Relaxed structures from a DFT study of one He atom in amorphous SiBCN with 8% H (modelled as Si28B24N54C8H10)

They can include metastable forms, forms that only their symmetry keeps from distorting, and reference structures, such as a clean host or a free molecule. Many lattices were held, and may come from another functional. Learned potentials proposed many of the starting structures, and made any amorphous part.

A cell of the film with one added He (24 B, 8 C, 10 H, 1 He, 54 N and 28 Si atoms), relaxed in r2SCAN+rVV10:
125
Lattice="10.9703 0.2068 0.0665 0.2069 11.0566 -0.1775 0.0675 -0.1808 11.4606" pbc="T T T"
Si 3.734 2.142 0.012
B 9.987 6.781 -0.04
H 2.23 0.413 0.081
He 10.115 1.111 0.089
B 4.803 7.309 0.092
Si 7.469 7.028 0.231
H 7.707 10.567 0.45
N 8.962 4.258 0.558
N 1.972 6.039 0.621
N 6.875 2.055 0.824
Si 3.357 5.001 0.825
N 4.834 5.975 0.867
B 10.233 4.783 1.103
N 10.468 6.228 1.241
Si 7.917 3.245 1.369
N 0.103 3.498 1.519
B 6.077 5.567 1.627
B 0.882 6.044 1.606
N 4.131 2.095 1.688
B 1.412 3.308 2.015
C 7.246 6.519 1.956
Si 5.739 2.318 2.072
N 6.359 4.063 2.149
N 2.773 4.201 2.26
N 8.896 2.528 2.611
H 1.516 1.235 2.714
N 1.863 2.179 2.657
B 10.099 3.37 2.686
B 3.257 2.718 2.808
H 4.318 9.837 2.785
N 1.191 5.81 3.042
H 6.658 4.315 3.134
B 2.589 5.385 3.214
N 4.489 10.675 3.342
C 6.215 1.431 3.623
B 5.938 10.996 3.563
N 10.206 4.313 3.724
Si 7.238 6.716 3.807
Si 8.063 1.72 3.926
B 0.509 4.869 3.931
N 5.54 7.364 4.02
N 3.742 2.973 4.227
N 3.533 5.647 4.296
N 6.639 10.02 4.372
N 8.632 0.185 4.476
N 7.325 5.078 4.48
B 4.718 6.359 4.714
B 3.979 10.586 4.714
Si 8.891 4.396 4.8
Si 4.938 2.024 4.928
H 9.52 0.298 4.967
Si 5.518 8.787 4.966
B 7.916 10.385 5.019
N 1.295 4.327 5.067
N 8.283 2.821 5.236
Si 3.008 4.189 5.252
N 8.174 7.321 5.281
N 3.784 9.275 5.292
H 8.423 8.3 5.389
N 4.025 0.71 5.726
N 9.846 5.372 5.905
Si 6.456 4.748 5.979
N 5.301 6.02 6.049
C 5.827 2.998 6.183
B 7.29 2.446 6.278
Si 0.2 4.247 6.379
N 8.246 9.943 6.364
Si 8.795 6.403 6.742
H 9.105 10.358 6.722
C 5.745 8.583 6.775
N 10.421 2.996 6.984
N 3.316 4.092 6.982
B 5.639 7.051 7.048
Si 3.93 9.076 7.035
B 3.666 0.7 7.107
C 7.684 4.934 7.408
N 7.861 1.929 7.473
Si 4.679 3.158 7.625
Si 7.031 9.607 7.574
H 0.606 0.978 7.718
Si 8.847 3.337 7.71
N 3.308 10.628 7.691
C 0.947 4.7 8.017
B 2.506 4.759 8.043
N 4.045 1.639 8.123
N 9.643 7.125 8.124
N 3.427 7.907 8.203
N 6.313 0.119 8.295
N 5.543 6.534 8.422
B 7.222 1.243 8.541
Si 0.154 2.925 8.512
N 0.902 1.328 8.637
B 4.125 6.635 8.612
Si 6.57 5.236 8.916
Si 10.983 6.294 8.944
N 7.55 8.864 9.057
Si 4.829 0.366 9.155
C 5.425 3.784 9.206
Si 2.019 0.218 9.329
N 9.543 3.412 9.28
C 3.257 5.466 9.285
Si 9.088 8.25 9.423
N 10.394 9.411 9.428
H 10.178 10.399 9.528
B 0.776 8.772 9.585
N 1.003 7.316 9.688
Si 3.478 8.834 9.712
N 1.917 9.666 9.732
N 4.859 9.855 9.77
N 7.295 1.796 9.879
B 6.039 2.517 9.877
B 4.095 4.279 9.886
N 7.512 5.489 10.333
Si 8.991 4.575 10.398
N 10.338 5.628 10.363
Si 6.396 9.262 10.373
N 5.188 1.459 10.543
Si 2.31 6.536 10.516
N 2.568 0.924 10.84
N 3.62 7.642 10.936
B 6.718 0.991 11.111
N 3.559 3.619 11.073
N 9.042 7.618 11.12
N 7.047 10.588 11.228
N 6.127 7.799 11.261
